Relaxed point defects in ZrNb5C6 (C2/m)

Each is one defect in a periodic cell, named by the atoms that it adds and removes. Nearby atoms may have rearranged, and its site needn't be the most stable one. Unless it was free, the lattice is the bulk crystal's, which may come from another functional.

One interstitial Br atom (BrC36Nb30Zr6), relaxed in r2SCAN with the lattice free:
73
Lattice="-0.032 -9.6406 0.0417 -6.4775 -4.8191 -5.2873 3.7492 0.0578 -10.6382" pbc="T T T"
Nb -2.722 -8.018 -15.866
C -1.907 -9.558 -14.653
C -1.834 -12.833 -14.559
C -1.849 -6.448 -14.626
Nb -1.097 -11.002 -13.482
Nb -1.002 -5.04 -13.404
Nb -0.868 -7.993 -13.275
Nb -3.684 -12.858 -13.23
Nb -3.66 -6.467 -13.135
C 0.146 -9.832 -11.961
Br 0.037 -3.083 -11.972
C -2.744 -11.277 -11.917
C -2.737 -8.045 -11.912
C 0.024 -6.459 -11.938
C -2.685 -4.83 -11.888
C 1.531 -10.177 -11.67
Zr -1.81 -9.671 -10.585
Zr 3.628 -9.585 -10.65
Nb 0.975 -8.097 -10.581
Nb -1.775 -6.473 -10.642
Zr 1.023 -4.981 -10.478
Nb -2.019 -3.284 -10.349
Nb 0.974 -1.563 -10.031
C -3.768 -12.869 -9.183
C -3.717 -9.661 -9.249
C -0.902 -8.028 -9.217
C -3.688 -6.479 -9.236
C 1.885 -6.496 -9.227
C -0.948 -4.859 -9.241
C 1.881 -3.25 -9.164
C -0.974 -11.296 -9.123
C 1.86 -9.62 -9.042
Nb -5.525 -12.853 -7.954
Nb -2.813 -11.261 -7.918
Nb -2.796 -8.058 -7.939
Nb -0.023 -6.452 -7.94
Nb -2.784 -4.861 -7.906
Nb 2.775 -4.756 -7.898
Nb -0.014 -3.307 -7.864
Nb -0.033 -9.579 -7.834
C -4.672 -8.014 -6.669
C -4.692 -11.288 -6.637
C -1.853 -9.651 -6.624
C 0.914 -8.015 -6.608
C -1.886 -6.465 -6.646
C -4.649 -4.85 -6.64
C 0.977 -4.859 -6.618
C -1.88 -3.227 -6.643
C 0.94 -1.654 -6.618
Zr -3.745 -9.636 -5.373
Nb -0.925 -1.64 -5.403
Nb -0.929 -7.987 -5.326
Nb -3.723 -6.449 -5.321
Nb 1.855 -6.431 -5.342
Zr -0.925 -4.86 -5.312
Nb -3.731 -3.235 -5.272
Zr 1.86 -0.036 -5.299
Nb 1.826 -3.244 -5.221
C -2.809 -11.284 -3.98
C -0.043 -9.642 -4.023
C -2.792 -8.003 -4.038
C 0.007 -6.464 -3.965
C -2.832 -4.839 -3.962
C 0.074 -3.219 -4.021
Nb -1.843 -9.584 -2.958
Nb -1.615 -3.277 -2.857
Nb 0.903 -4.88 -2.673
Nb 0.926 -1.637 -2.652
Nb -1.929 -6.454 -2.615
C -0.922 -7.958 -1.391
C -0.947 -4.844 -1.353
C -1.144 -1.597 -1.434
Nb -0.044 -6.486 -0.092
